Computed properties of PtTa2Te5Se (Cm)

This crystal was derived from PtTa2Se6 (C2/m; itself a constructed crystal) by replacing 83.3% of the Se by Te in an ordered pattern.

Method
Structure relaxed by r2SCAN+rVV10 in our DFT code. Also run on that structure: the hybrid HSE06 (our DFT code) and optPBE-vdW (VASP). Relaxed separately: rVV10 (our DFT code).

Computing times, on virtual CPUs of a shared AMD EPYC server
Method | k-points | One run
r2SCAN+rVV10 (our DFT code) | 9×9×9 | 5.2 min on 2 CPUs
r2SCAN+rVV10 (VASP) | 9×9×9 | not given
rVV10 (our DFT code) | 9×9×9 | 3.8 min on 2 CPUs
optPBE-vdW (VASP) | 9×9×9 | not given
HSE06 (our DFT code) | 9×9×9 | 3.6 min on 16 CPUs
One run is the wall time to compute the 9-atom cell from scratch, at fixed geometry with those k-points, plus any analysis of its bands, orbitals and charges, which differs between methods.

HSE06 tends to make a metal's bands too wide and its moments too large, so a GGA is often nearer to measurement. optPBE-vdW is a nonlocal van der Waals functional whose exchange was fitted to molecular dimers. The density of states is a broadened average over interpolated bands, and can be 20% or more from the value at the Fermi level itself.

Structure
Monoclinic, Cm (No. 8), with a = 13.670 Å, b = 3.558 Å, c = 11.209 Å, β = 117.7°
Te 2a (0.9945, 0, 0.7676), 2a (0.0015, 0, 0.2405), 2a (0.7787, 0, 0.8712), 2a (0.2114, 0, 0.1231), 2a (0.3471, 0, 0.4604)
Se 2a (0.6776, 0, 0.5386)
Ta 2a (0.6763, 0, 0.2926), 2a (0.3175, 0, 0.7041)
Pt 2a (0.9952, 0, 0.0018)

Stability
Its r2SCAN+rVV10 energy of mixing from PtTa2Se6 and PtTa2Te6 in the C2/m structure is +8 meV/atom.

Properties
Method | Formation energy (eV/atom) | Volume per atom (Å³) | Density of states within 0.4 eV of E_F (states/eV per atom)
r2SCAN+rVV10 | −0.436 | 26.81 | 0.21
HSE06 | n/a | n/a | 0.16
rVV10 | −0.305 | 27.74 | 0.26
optPBE-vdW | n/a | n/a | 0.25

It has no band gap in r2SCAN+rVV10, and the states at the Fermi level are mainly Ta d and Te p. It has none in HSE06 either.